Relaxed structures from a DFT study of an adlayer of CH3C on Al-terminated Al3Ti(110)

They can include metastable forms and reference structures, such as a clean host or a free molecule. Learned potentials proposed many of the starting structures, and made any amorphous part.

A slab (Al66C16H24Ti18), relaxed in rev-vdW-DF2 with the first 48 atoms held:
124
Lattice="10.842 0 0 -2.7105 12.9145 0 0 0 25" pbc="T T F"
Al 1.355 2.152 6
Al 4.066 2.152 6
Al 6.776 2.152 6
Al 9.487 2.152 6
Al -1.355 6.457 6
Al 1.355 6.457 6
Al 4.066 6.457 6
Al 6.776 6.457 6
Al -1.355 10.762 6
Al 1.355 10.762 6
Al 4.066 10.762 6
Al 6.776 10.762 6
Al 0 0 7.355
Ti 2.711 0 7.355
Al 5.421 0 7.355
Ti 8.132 0 7.355
Ti 0 4.305 7.355
Al 2.71 4.305 7.355
Ti 5.421 4.305 7.355
Al 8.132 4.305 7.355
Al 0 8.61 7.355
Ti 2.711 8.61 7.355
Al 5.421 8.61 7.355
Ti 8.131 8.61 7.355
Al 1.355 2.152 8.71
Al 4.066 2.152 8.71
Al 6.776 2.152 8.71
Al 9.487 2.152 8.71
Al -1.355 6.457 8.71
Al 1.355 6.457 8.71
Al 4.066 6.457 8.71
Al 6.776 6.457 8.71
Al -1.355 10.762 8.71
Al 1.355 10.762 8.71
Al 4.066 10.762 8.71
Al 6.776 10.762 8.71
Ti 0 0 10.066
Al 2.711 0 10.066
Ti 5.421 0 10.066
Al 8.132 0 10.066
Al 0 4.305 10.066
Ti 2.71 4.305 10.066
Al 5.421 4.305 10.066
Ti 8.132 4.305 10.066
Ti 0 8.61 10.066
Al 2.711 8.61 10.066
Ti 5.421 8.61 10.066
Al 8.131 8.61 10.066
Al 1.349 2.156 11.414
Al 4.073 2.157 11.413
Al 6.77 2.157 11.414
Al 9.494 2.157 11.413
Al -1.352 6.496 11.465
Al 1.352 6.496 11.466
Al 4.068 6.496 11.466
Al 6.773 6.496 11.466
Al -1.347 10.738 11.469
Al 1.347 10.74 11.47
Al 4.074 10.738 11.469
Al 6.768 10.74 11.47
Al 0 0.075 12.739
Al 5.421 0.076 12.739
Al 2.711 4.325 12.754
Al 8.132 4.326 12.754
Al 0.001 8.612 12.823
Al 5.422 8.612 12.823
Ti 2.711 0.004 12.924
Ti 8.133 0.004 12.925
Ti 0 4.226 12.923
Ti 5.421 4.226 12.923
Ti 2.712 8.567 13.733
Ti 8.133 8.567 13.733
Al 1.4 2.062 14.128
Al 4.023 2.063 14.128
Al 6.82 2.062 14.128
Al 9.444 2.063 14.128
Al -1.284 6.232 14.165
Al 1.287 6.232 14.168
Al 4.136 6.232 14.166
Al 6.707 6.233 14.168
Al -1.331 10.867 14.169
Al 1.33 10.865 14.168
Al 4.09 10.867 14.168
Al 6.751 10.866 14.168
C 0.001 3.271 14.821
C 5.422 3.271 14.821
C 0 12.142 14.857
C 5.42 12.142 14.857
C 2.712 7.156 15.19
C 8.133 7.157 15.19
C 2.71 9.943 15.227
C 8.131 9.943 15.227
C 0.006 3.733 16.271
C 5.425 3.734 16.27
C 0.003 12.605 16.299
C 5.423 12.604 16.299
H 1.83 0.325 16.517
H 3.599 0.323 16.514
H 7.248 0.323 16.516
H 9.017 0.324 16.514
H -0.884 4.353 16.498
H 0.887 4.369 16.487
H 4.538 4.358 16.495
H 6.308 4.365 16.49
C 2.716 6.991 16.702
C 8.14 6.988 16.701
C 2.71 10.156 16.729
C 8.13 10.153 16.729
H 0.017 2.908 17.005
H 5.43 2.909 17.005
H 2.711 5.936 17.029
H 8.135 5.933 17.026
H 2.716 11.219 17.026
H 8.136 11.215 17.027
H 0.003 11.788 17.041
H 5.424 11.788 17.041
H 1.831 7.466 17.162
H 3.606 7.459 17.157
H 7.258 7.465 17.164
H 9.033 7.454 17.154
H -1.83 9.684 17.2
H 1.822 9.698 17.199
H 3.594 9.689 17.2
H 7.24 9.696 17.197

A slab (Al66C20H30Ti18), relaxed in rev-vdW-DF2 with the first 48 atoms held:
134
Lattice="10.842 0 0 -2.7105 12.9145 0 0 0 25" pbc="T T F"
Al 1.355 2.152 6
Al 4.066 2.152 6
Al 6.776 2.152 6
Al 9.487 2.152 6
Al -1.355 6.457 6
Al 1.355 6.457 6
Al 4.066 6.457 6
Al 6.776 6.457 6
Al -1.355 10.762 6
Al 1.355 10.762 6
Al 4.066 10.762 6
Al 6.776 10.762 6
Al 0 0 7.355
Ti 2.711 0 7.355
Al 5.421 0 7.355
Ti 8.132 0 7.355
Ti 0 4.305 7.355
Al 2.71 4.305 7.355
Ti 5.421 4.305 7.355
Al 8.132 4.305 7.355
Al 0 8.61 7.355
Ti 2.711 8.61 7.355
Al 5.421 8.61 7.355
Ti 8.131 8.61 7.355
Al 1.355 2.152 8.71
Al 4.066 2.152 8.71
Al 6.776 2.152 8.71
Al 9.487 2.152 8.71
Al -1.355 6.457 8.71
Al 1.355 6.457 8.71
Al 4.066 6.457 8.71
Al 6.776 6.457 8.71
Al -1.355 10.762 8.71
Al 1.355 10.762 8.71
Al 4.066 10.762 8.71
Al 6.776 10.762 8.71
Ti 0 0 10.066
Al 2.711 0 10.066
Ti 5.421 0 10.066
Al 8.132 0 10.066
Al 0 4.305 10.066
Ti 2.71 4.305 10.066
Al 5.421 4.305 10.066
Ti 8.132 4.305 10.066
Ti 0 8.61 10.066
Al 2.711 8.61 10.066
Ti 5.421 8.61 10.066
Al 8.131 8.61 10.066
Al 1.343 2.148 11.386
Al 9.484 2.128 11.368
Al 4.054 2.186 11.418
Al 6.748 2.172 11.391
Al 4.062 6.441 11.424
Al -1.366 6.508 11.443
Al 1.36 6.466 11.373
Al 6.78 6.495 11.426
Al 1.345 10.793 11.357
Al 4.069 10.779 11.36
Al -1.365 10.796 11.484
Al 6.769 10.773 11.5
Ti -0.088 4.333 12.727
Al 0.009 0.086 12.846
Al 5.407 0.11 12.76
Al 8.055 4.295 12.81
Al 5.594 8.621 12.77
Al -0.165 8.693 12.754
Ti 5.413 4.262 12.89
Ti 2.735 8.667 12.882
Ti 0.051 12.877 12.867
Ti 5.356 12.89 12.858
Al 2.645 4.457 12.99
Ti 8.127 8.579 13.743
Al 9.417 2.135 14.034
Al 1.413 2.26 14.034
Al 1.459 10.733 14.03
Al 3.992 10.711 14.032
Al 6.775 2.032 14.082
Al 4.021 2.086 14.109
Al 6.682 6.239 14.111
Al 1.301 6.619 14.062
Al -1.249 6.263 14.16
Al 4.104 6.525 14.162
C 4.244 8.607 14.321
C 1.167 8.663 14.301
Al -1.293 10.94 14.267
Al 6.734 10.94 14.26
C 9.601 4.151 14.374
C 0.05 1.06 14.728
C 5.429 3.321 14.78
C 0.222 12.068 14.796
C 5.219 12.054 14.792
C 2.643 5.475 14.867
C 8.115 7.144 15.165
C 8.143 9.971 15.253
C 0.927 8.706 15.829
C 4.522 8.692 15.841
C 9.469 4.092 15.905
C 0.042 0.351 16.047
H 3.003 3.708 16.121
C 2.393 4.635 16.098
H -0.142 8.661 16.096
H 5.595 8.78 16.075
C 5.557 3.801 16.219
H 1.341 4.304 16.175
H -1.789 12.614 16.178
C 0.604 12.578 16.181
C 4.844 12.556 16.181
H 7.288 12.62 16.179
H 1.687 12.81 16.23
H 3.759 12.77 16.248
H 10.036 3.228 16.306
H 8.437 3.992 16.268
H 1.44 7.874 16.35
H 1.342 9.626 16.298
H 4.006 9.555 16.315
H 2.791 0.607 16.43
H 8.065 0.596 16.42
H 6.589 4.118 16.445
H 4.928 4.69 16.403
H -0.93 4.981 16.4
H 4.138 7.807 16.387
C 7.996 6.939 16.672
C 8.168 10.019 16.775
H 0.05 1.063 16.895
H 5.288 3.04 16.975
H 2.628 5.182 17.029
H 7.774 5.903 16.968
H 0.396 11.868 17.002
H 5.077 11.851 16.999
H 7.188 7.556 17.097
H 8.923 7.221 17.202
H -1.878 9.378 17.185
H 7.221 9.661 17.214
H 8.334 11.025 17.189

A slab (Al66C20H30Ti18), relaxed in rev-vdW-DF2 with the first 48 atoms held:
134
Lattice="10.842 0 0 -2.7105 12.9145 0 0 0 25" pbc="T T F"
Al 1.355 2.152 6
Al 4.066 2.152 6
Al 6.776 2.152 6
Al 9.487 2.152 6
Al -1.355 6.457 6
Al 1.355 6.457 6
Al 4.066 6.457 6
Al 6.776 6.457 6
Al -1.355 10.762 6
Al 1.355 10.762 6
Al 4.066 10.762 6
Al 6.776 10.762 6
Al 0 0 7.355
Ti 2.711 0 7.355
Al 5.421 0 7.355
Ti 8.132 0 7.355
Ti 0 4.305 7.355
Al 2.71 4.305 7.355
Ti 5.421 4.305 7.355
Al 8.132 4.305 7.355
Al 0 8.61 7.355
Ti 2.711 8.61 7.355
Al 5.421 8.61 7.355
Ti 8.131 8.61 7.355
Al 1.355 2.152 8.71
Al 4.066 2.152 8.71
Al 6.776 2.152 8.71
Al 9.487 2.152 8.71
Al -1.355 6.457 8.71
Al 1.355 6.457 8.71
Al 4.066 6.457 8.71
Al 6.776 6.457 8.71
Al -1.355 10.762 8.71
Al 1.355 10.762 8.71
Al 4.066 10.762 8.71
Al 6.776 10.762 8.71
Ti 0 0 10.066
Al 2.711 0 10.066
Ti 5.421 0 10.066
Al 8.132 0 10.066
Al 0 4.305 10.066
Ti 2.71 4.305 10.066
Al 5.421 4.305 10.066
Ti 8.132 4.305 10.066
Ti 0 8.61 10.066
Al 2.711 8.61 10.066
Ti 5.421 8.61 10.066
Al 8.131 8.61 10.066
Al 6.773 2.138 11.35
Al 4.042 2.165 11.355
Al 9.483 2.186 11.438
Al 4.032 6.446 11.366
Al 6.769 6.454 11.377
Al -1.345 10.741 11.376
Al 1.359 10.735 11.377
Al 4.114 10.759 11.391
Al 6.783 10.782 11.409
Al 1.354 2.236 11.483
Al -1.355 6.47 11.495
Al 1.369 6.468 11.506
Al 2.849 12.819 12.722
Al 10.803 0.039 12.778
Al 8.31 4.318 12.767
Al 5.436 8.693 12.76
Ti 0.01 12.906 12.834
Al 2.698 4.347 12.919
Ti 5.432 4.255 12.882
Ti 2.789 8.624 12.861
Ti 8.069 8.562 12.883
Al 0.007 8.689 12.867
Ti 5.47 12.866 12.914
Ti 0.036 4.29 13.742
Al 4.317 1.927 13.977
Al 6.883 2.182 14.006
Al 4.151 6.451 13.986
Al -1.418 10.802 14.047
Al 9.427 1.923 14.144
Al 6.688 6.326 14.055
Al 4.097 10.645 14.097
Al 6.803 10.643 14.11
Al 1.473 10.78 14.058
Al 1.602 2.107 14.218
C 6.963 4.25 14.331
Al 1.469 6.611 14.252
Al 9.445 6.624 14.262
C 1.561 12.81 14.298
C -1.35 12.88 14.346
C 3.199 3.316 14.679
C 0.016 9.687 14.737
C 7.896 7.701 14.802
C 2.941 7.794 14.794
C 5.451 11.933 14.808
C -0.029 2.867 15.165
C 0.02 5.684 15.248
C 7.255 4.3 15.846
C 1.771 12.859 15.837
C -1.58 12.727 15.865
C 3.301 4 16.037
H 8.33 4.382 16.071
H 2.741 4.954 16.084
C 0.013 8.974 16.057
H -2.641 12.753 16.145
H 2.834 12.854 16.119
C 7.536 8.193 16.199
H -0.863 8.315 16.185
H 0.901 8.333 16.181
C 3.333 8.26 16.188
H 4.407 8.53 16.228
H 4.024 0.842 16.301
H 4.345 4.233 16.309
H 6.744 5.153 16.343
H 6.448 8.376 16.288
H -1.169 11.775 16.262
H 1.291 12.002 16.349
C 5.411 12.328 16.284
H 7.688 0.424 16.415
H 1.643 0.599 16.449
H 6.874 3.4 16.373
H 8.025 9.16 16.429
H 2.783 9.174 16.484
C -0.146 2.67 16.675
H 6.414 12.362 16.744
H 2.905 3.364 16.849
C 0.056 5.736 16.768
H 0.009 9.68 16.911
H 4.822 11.634 16.912
H 10.424 1.647 16.978
H 3.166 7.507 16.981
H 7.804 7.493 17.011
H 9.917 3.324 17.097
H 0.788 2.915 17.21
H 0.819 5.057 17.178
H -0.908 5.431 17.212
H 0.273 6.734 17.177

A slab (Al66C20H30Ti18), relaxed in rev-vdW-DF2 with the first 48 atoms held:
134
Lattice="10.842 0 0 -2.7105 12.9145 0 0 0 25" pbc="T T F"
Al 1.355 2.152 6
Al 4.066 2.152 6
Al 6.776 2.152 6
Al 9.487 2.152 6
Al -1.355 6.457 6
Al 1.355 6.457 6
Al 4.066 6.457 6
Al 6.776 6.457 6
Al -1.355 10.762 6
Al 1.355 10.762 6
Al 4.066 10.762 6
Al 6.776 10.762 6
Al 0 0 7.355
Ti 2.711 0 7.355
Al 5.421 0 7.355
Ti 8.132 0 7.355
Ti 0 4.305 7.355
Al 2.71 4.305 7.355
Ti 5.421 4.305 7.355
Al 8.132 4.305 7.355
Al 0 8.61 7.355
Ti 2.711 8.61 7.355
Al 5.421 8.61 7.355
Ti 8.131 8.61 7.355
Al 1.355 2.152 8.71
Al 4.066 2.152 8.71
Al 6.776 2.152 8.71
Al 9.487 2.152 8.71
Al -1.355 6.457 8.71
Al 1.355 6.457 8.71
Al 4.066 6.457 8.71
Al 6.776 6.457 8.71
Al -1.355 10.762 8.71
Al 1.355 10.762 8.71
Al 4.066 10.762 8.71
Al 6.776 10.762 8.71
Ti 0 0 10.066
Al 2.711 0 10.066
Ti 5.421 0 10.066
Al 8.132 0 10.066
Al 0 4.305 10.066
Ti 2.71 4.305 10.066
Al 5.421 4.305 10.066
Ti 8.132 4.305 10.066
Ti 0 8.61 10.066
Al 2.711 8.61 10.066
Ti 5.421 8.61 10.066
Al 8.131 8.61 10.066
Al -1.357 10.755 11.326
Al 4.071 2.138 11.374
Al 6.768 2.138 11.436
Al 1.339 2.179 11.443
Al 9.482 2.186 11.437
Al -1.348 6.44 11.438
Al 1.349 6.423 11.405
Al 4.086 6.482 11.374
Al 6.79 6.506 11.424
Al 1.363 10.74 11.352
Al 6.749 10.782 11.411
Al 4.056 10.759 11.498
Al 2.568 4.304 12.736
Ti -0.092 12.902 12.744
Al 8.286 4.324 12.781
Al 0.044 8.648 12.761
Al 8.028 12.892 12.797
Ti 5.483 4.353 12.887
Ti 2.731 8.637 12.902
Al 5.459 8.594 12.897
Ti 8.189 8.606 12.888
Ti 5.384 12.858 12.947
Al 5.334 0.113 12.993
Ti 0.009 4.208 13.618
Al 3.897 6.361 14.041
Al -1.336 10.716 13.974
Al 1.261 10.863 13.971
Al 9.388 1.965 14.119
Al 4.012 2.267 14.062
Al -1.325 6.499 14.095
Al 1.35 6.674 14.074
Al 6.847 10.65 14.091
Al 1.46 1.935 14.171
Al 6.81 2.258 14.178
Al 6.719 6.564 14.168
Al 4.018 10.734 14.236
C 3.902 4.328 14.299
C -1.391 12.768 14.337
C 6.891 4.423 14.362
C 5.136 7.615 14.74
C 8.215 7.77 14.777
C 2.52 9.598 14.792
C 5.494 11.906 14.835
C 5.393 1.154 14.863
C -0.001 2.87 15.148
C 0.089 5.621 15.146
C 3.659 4.354 15.834
C 7.258 4.422 15.868
C -1.465 12.649 15.87
H 8.334 4.574 16.048
C 5.267 8.371 16.038
C 5.117 0.321 16.096
H 2.601 4.192 16.092
H 6.207 8.943 16.102
H 1.359 12.882 16.136
C 8.518 8.196 16.207
H 1.008 8.903 16.194
C 2.093 9.13 16.177
H 4.46 9.111 16.184
H -0.916 11.75 16.232
H 3.031 12.322 16.157
H 3.965 5.314 16.301
C 5.586 12.385 16.279
H -2.484 12.575 16.27
H 1.747 0.585 16.378
H 6.978 3.475 16.377
H 4.261 3.583 16.353
H 6.71 5.208 16.424
H -1.232 8.273 16.374
H 8.121 9.207 16.43
H 7.63 0.331 16.459
H 2.608 8.196 16.474
H 6.598 12.743 16.523
C -0.104 2.701 16.659
C 0.137 5.785 16.658
H 5.236 7.701 16.919
H 5.302 0.886 17.028
H -0.314 1.669 16.982
H 0.327 6.823 16.977
H 8.131 7.513 16.984
H 2.272 9.872 16.978
H 5.338 11.608 17.027
H 9.927 3.321 17.075
H 0.939 5.176 17.106
H 0.825 3.002 17.177
H -0.802 5.48 17.151

A slab (Al66C20H30Ti18), relaxed in rev-vdW-DF2 with the first 48 atoms held:
134
Lattice="10.842 0 0 -2.7105 12.9145 0 0 0 25" pbc="T T F"
Al 1.355 2.152 6
Al 4.066 2.152 6
Al 6.776 2.152 6
Al 9.487 2.152 6
Al -1.355 6.457 6
Al 1.355 6.457 6
Al 4.066 6.457 6
Al 6.776 6.457 6
Al -1.355 10.762 6
Al 1.355 10.762 6
Al 4.066 10.762 6
Al 6.776 10.762 6
Al 0 0 7.355
Ti 2.711 0 7.355
Al 5.421 0 7.355
Ti 8.132 0 7.355
Ti 0 4.305 7.355
Al 2.71 4.305 7.355
Ti 5.421 4.305 7.355
Al 8.132 4.305 7.355
Al 0 8.61 7.355
Ti 2.711 8.61 7.355
Al 5.421 8.61 7.355
Ti 8.131 8.61 7.355
Al 1.355 2.152 8.71
Al 4.066 2.152 8.71
Al 6.776 2.152 8.71
Al 9.487 2.152 8.71
Al -1.355 6.457 8.71
Al 1.355 6.457 8.71
Al 4.066 6.457 8.71
Al 6.776 6.457 8.71
Al -1.355 10.762 8.71
Al 1.355 10.762 8.71
Al 4.066 10.762 8.71
Al 6.776 10.762 8.71
Ti 0 0 10.066
Al 2.711 0 10.066
Ti 5.421 0 10.066
Al 8.132 0 10.066
Al 0 4.305 10.066
Ti 2.71 4.305 10.066
Al 5.421 4.305 10.066
Ti 8.132 4.305 10.066
Ti 0 8.61 10.066
Al 2.711 8.61 10.066
Ti 5.421 8.61 10.066
Al 8.131 8.61 10.066
Al 1.339 10.793 11.342
Al 4.065 10.774 11.347
Al 9.492 2.149 11.395
Al 1.362 2.159 11.413
Al 4.058 2.187 11.449
Al 6.76 2.19 11.418
Al -1.347 6.487 11.36
Al 1.377 6.466 11.355
Al 4.073 6.391 11.49
Al 6.79 6.435 11.455
Al -1.397 10.807 11.454
Al 6.76 10.775 11.472
Al -0.122 8.733 12.706
Al 5.414 0.073 12.767
Al 7.987 4.308 12.801
Ti -0.053 4.382 12.799
Al 5.486 8.579 12.776
Al 0.001 0.1 12.869
Ti 2.724 8.653 12.871
Ti 0.03 12.837 12.851
Ti 5.387 12.877 12.864
Al 2.71 4.338 12.954
Ti 8.097 8.698 12.988
Ti 5.416 4.332 13.651
Al 9.426 6.431 14.013
Al 1.143 6.686 13.987
Al 3.958 10.735 14
Al 1.437 10.752 14.013
Al 3.972 1.977 14.13
Al 6.849 1.976 14.107
Al 1.406 2.189 14.091
Al 9.453 2.216 14.074
Al 3.88 6.514 14.242
Al 6.874 6.641 14.163
Al -1.334 10.863 14.199
Al 6.757 10.862 14.196
C 4.132 8.615 14.346
C 1.119 8.712 14.287
C 9.461 4.295 14.351
C 2.294 5.351 14.737
C -0.002 1.046 14.792
C 0.141 12.021 14.786
C 5.268 11.975 14.783
C 8.137 9.628 14.89
C 5.425 2.865 15.14
C 5.487 5.675 15.164
C 0.915 8.711 15.82
C 9.148 4.319 15.862
C 4.359 8.814 15.854
C -0.007 0.245 16.063
H 8.069 4.302 16.08
C 2.175 4.636 16.073
H -0.146 8.719 16.11
H 5.421 8.827 16.14
H -1.849 12.482 16.143
H 2.881 3.79 16.167
H 1.164 4.227 16.244
H 3.913 9.761 16.232
C 0.523 12.492 16.184
C 4.865 12.459 16.172
H 7.232 12.519 16.159
H 3.772 12.632 16.233
H 1.381 7.831 16.307
H 1.395 9.586 16.307
H 1.612 12.684 16.251
H 2.739 0.535 16.444
H 8.05 0.514 16.422
H 9.608 3.456 16.386
H 9.576 5.216 16.36
C 8.163 9.245 16.37
H 3.868 8.026 16.454
H 8.523 8.206 16.502
C 5.475 2.7 16.655
C 5.537 5.825 16.68
H 7.167 9.288 16.843
H 2.378 5.316 16.921
H 0.019 0.898 16.955
H 5.393 1.648 16.977
H 5.722 6.854 17.028
H -2.032 9.897 16.984
H 0.281 11.775 16.991
H 5.117 11.757 16.989
H 6.421 3.076 17.084
H 6.353 5.216 17.105
H 4.662 3.243 17.165
H 4.609 5.486 17.17

A slab (Al66C24H36Ti18), relaxed in rev-vdW-DF2 with the first 48 atoms held:
144
Lattice="10.842 0 0 -2.7105 12.9145 0 0 0 25" pbc="T T F"
Al 1.355 2.152 6
Al 4.066 2.152 6
Al 6.776 2.152 6
Al 9.487 2.152 6
Al -1.355 6.457 6
Al 1.355 6.457 6
Al 4.066 6.457 6
Al 6.776 6.457 6
Al -1.355 10.762 6
Al 1.355 10.762 6
Al 4.066 10.762 6
Al 6.776 10.762 6
Al 0 0 7.355
Ti 2.711 0 7.355
Al 5.421 0 7.355
Ti 8.132 0 7.355
Ti 0 4.305 7.355
Al 2.71 4.305 7.355
Ti 5.421 4.305 7.355
Al 8.132 4.305 7.355
Al 0 8.61 7.355
Ti 2.711 8.61 7.355
Al 5.421 8.61 7.355
Ti 8.131 8.61 7.355
Al 1.355 2.152 8.71
Al 4.066 2.152 8.71
Al 6.776 2.152 8.71
Al 9.487 2.152 8.71
Al -1.355 6.457 8.71
Al 1.355 6.457 8.71
Al 4.066 6.457 8.71
Al 6.776 6.457 8.71
Al -1.355 10.762 8.71
Al 1.355 10.762 8.71
Al 4.066 10.762 8.71
Al 6.776 10.762 8.71
Ti 0 0 10.066
Al 2.711 0 10.066
Ti 5.421 0 10.066
Al 8.132 0 10.066
Al 0 4.305 10.066
Ti 2.71 4.305 10.066
Al 5.421 4.305 10.066
Ti 8.132 4.305 10.066
Ti 0 8.61 10.066
Al 2.711 8.61 10.066
Ti 5.421 8.61 10.066
Al 8.131 8.61 10.066
Al 9.5 2.146 11.34
Al 1.392 6.465 11.297
Al 1.336 10.777 11.337
Al 4.068 10.774 11.35
Al 1.371 2.154 11.402
Al 4.055 2.158 11.443
Al 6.756 2.181 11.407
Al -1.333 6.526 11.424
Al -1.392 10.826 11.428
Al 4.069 6.385 11.482
Al 6.783 6.461 11.489
Al 6.757 10.756 11.508
Al 5.444 0.018 12.71
Al -0.217 8.816 12.723
Al -0.014 0.079 12.829
Al 7.935 4.313 12.797
Ti -0.013 4.392 12.806
Ti 2.772 8.65 12.834
Al 5.552 8.59 12.807
Ti 5.391 12.89 12.818
Al 2.693 4.199 12.986
Ti 0.076 12.867 12.955
Ti 5.352 4.293 13.725
Al 1.12 6.767 13.832
Ti 8.1 8.659 13.751
Al 9.394 2.229 13.951
Al 3.931 10.713 14.004
Al 1.41 10.775 13.982
Al 4.125 1.94 14.118
Al 6.843 1.912 14.077
Al 1.377 2.088 14.058
Al 9.447 6.27 14.087
Al -1.403 11.006 14.148
Al 3.756 6.472 14.184
Al 6.693 6.497 14.247
Al 6.676 10.963 14.247
C 9.441 4.22 14.334
C 1.06 8.763 14.275
C 4.114 8.581 14.351
C 2.103 5.32 14.612
C -0.138 1.075 14.729
C 5.141 12.048 14.767
C 2.834 0.672 15.094
C 0.058 12.145 15.11
C 5.535 2.836 15.192
C 5.249 5.569 15.237
C 8.229 7.311 15.241
C 8.12 10.059 15.254
C 0.962 8.44 15.786
C 4.404 8.799 15.844
C 9.197 4.1 15.853
C 10.642 0.383 16.046
C 1.961 4.73 16.005
H 1.211 3.919 16.054
H 8.136 4.22 16.121
H 1.31 7.419 16.052
H 5.478 8.757 16.092
C 4.71 12.538 16.144
H 7.082 12.599 16.115
H -0.071 8.515 16.164
H 4.032 9.779 16.218
H -2.009 12.699 16.248
H 3.612 12.696 16.18
H 9.52 3.118 16.255
H 7.88 0.598 16.403
H 2.986 2.441 16.398
H 2.914 4.312 16.366
H 9.784 4.845 16.421
H 1.609 9.102 16.388
C 2.863 1.355 16.463
H 3.884 8.056 16.471
H 0.04 10.44 16.512
C 0.28 11.504 16.49
C 5.665 2.714 16.698
C 5.254 5.793 16.74
C 8.269 7.091 16.745
H 1.64 5.478 16.757
C 8.091 10.114 16.77
H 1.326 11.626 16.831
H 10.527 1.101 16.883
H 1.937 1.17 17.034
H 4.953 11.842 16.97
H 3.697 0.976 17.075
H 5.676 1.67 17.054
H 6.612 3.155 17.055
H 8.081 6.055 17.055
H 5.491 6.82 17.05
H 4.857 3.225 17.247
H 5.999 5.152 17.233
H 4.279 5.55 17.2
H 9.251 7.366 17.172
H -1.942 9.52 17.221
H 7.145 9.708 17.171
H 8.182 11.127 17.189
H 7.52 7.703 17.266
H -0.357 11.977 17.253

A slab (Al66C24H36Ti18), relaxed in rev-vdW-DF2 with the first 48 atoms held:
144
Lattice="10.842 0 0 -2.7105 12.9145 0 0 0 25" pbc="T T F"
Al 1.355 2.152 6
Al 4.066 2.152 6
Al 6.776 2.152 6
Al 9.487 2.152 6
Al -1.355 6.457 6
Al 1.355 6.457 6
Al 4.066 6.457 6
Al 6.776 6.457 6
Al -1.355 10.762 6
Al 1.355 10.762 6
Al 4.066 10.762 6
Al 6.776 10.762 6
Al 0 0 7.355
Ti 2.711 0 7.355
Al 5.421 0 7.355
Ti 8.132 0 7.355
Ti 0 4.305 7.355
Al 2.71 4.305 7.355
Ti 5.421 4.305 7.355
Al 8.132 4.305 7.355
Al 0 8.61 7.355
Ti 2.711 8.61 7.355
Al 5.421 8.61 7.355
Ti 8.131 8.61 7.355
Al 1.355 2.152 8.71
Al 4.066 2.152 8.71
Al 6.776 2.152 8.71
Al 9.487 2.152 8.71
Al -1.355 6.457 8.71
Al 1.355 6.457 8.71
Al 4.066 6.457 8.71
Al 6.776 6.457 8.71
Al -1.355 10.762 8.71
Al 1.355 10.762 8.71
Al 4.066 10.762 8.71
Al 6.776 10.762 8.71
Ti 0 0 10.066
Al 2.711 0 10.066
Ti 5.421 0 10.066
Al 8.132 0 10.066
Al 0 4.305 10.066
Ti 2.71 4.305 10.066
Al 5.421 4.305 10.066
Ti 8.132 4.305 10.066
Ti 0 8.61 10.066
Al 2.711 8.61 10.066
Ti 5.421 8.61 10.066
Al 8.131 8.61 10.066
Al 6.765 2.154 11.329
Al 1.369 6.445 11.307
Al 9.49 2.15 11.381
Al 4.069 2.166 11.447
Al 4.074 6.433 11.396
Al 6.782 6.474 11.434
Al 1.366 10.811 11.426
Al 4.081 10.782 11.357
Al 1.368 2.155 11.491
Al -1.359 6.484 11.451
Al -1.351 10.767 11.467
Al 6.774 10.758 11.523
Al 8.102 4.312 12.633
Al 5.441 0.169 12.839
Ti -0.039 4.256 12.787
Al 2.681 4.386 12.84
Ti 2.71 8.621 12.824
Al 5.632 8.55 12.798
Al -0.174 8.667 12.765
Al -2.553 12.851 12.764
Ti 5.463 4.342 12.928
Ti 8.215 0.019 12.976
Ti 2.855 0.011 13.695
Ti 8.154 8.567 13.819
Al 6.778 2.232 13.943
Al 1.293 6.534 13.905
Al 4.021 10.55 13.994
Al 9.258 2.296 14.064
Al 4.046 2.402 14.123
Al 6.935 6.183 14.115
Al 4.094 6.466 14.063
Al 1.498 10.597 14.095
Al 1.045 2.189 14.227
Al -1.223 6.022 14.157
C 1.198 8.514 14.284
C 4.284 8.457 14.321
Al -1.296 10.766 14.282
Al 6.716 10.883 14.289
C 10.368 0.746 14.483
C -0.357 3.836 14.702
C 2.607 5.396 14.71
C 5.124 11.908 14.797
C 5.477 3.59 15.088
C 5.534 5.026 15.102
C 2.657 1.51 15.16
C 8.34 7.038 15.222
C 0.225 11.647 15.226
C 8.086 9.876 15.327
C 0.958 8.384 15.802
C 4.378 8.712 15.842
C 10.531 0.236 15.907
H 1.701 3.959 16.038
C 2.517 4.699 16.016
H -0.088 8.589 16.076
H -2.022 12.719 16.068
C -0.694 3.953 16.187
H 3.432 4.13 16.244
H 1.194 7.373 16.196
H 5.418 8.791 16.205
H 3.867 9.652 16.159
C 4.716 12.441 16.161
H 7.089 12.379 16.186
H 3.623 12.623 16.189
H 5.712 1.778 16.346
H 7.909 0.495 16.394
C 5.786 2.875 16.42
H 9.055 4.042 16.356
H 5.764 6.762 16.442
H 3.866 7.925 16.424
H 1.608 9.067 16.378
C 5.583 5.683 16.482
H -0.231 4.852 16.641
H 10.399 1.038 16.659
C 2.756 1.533 16.679
C 8.438 6.942 16.737
C 0.351 11.447 16.727
H -0.355 3.095 16.794
H 6.806 3.108 16.778
C 8.085 10.006 16.842
H 2.345 5.4 16.859
H 3.632 0.975 17.044
H 4.645 5.522 17.041
H 4.94 11.754 17
H 2.838 2.544 17.106
H 6.391 5.251 17.092
H 8.395 5.908 17.117
H -1.448 7.354 17.103
H 0.216 10.41 17.064
H 1.348 11.767 17.086
H 1.874 1.086 17.164
H 5.086 3.185 17.213
H 8.17 11.037 17.215
H 7.642 7.495 17.256
H -1.925 9.445 17.295
H 7.157 9.595 17.277
H -0.389 12.039 17.284
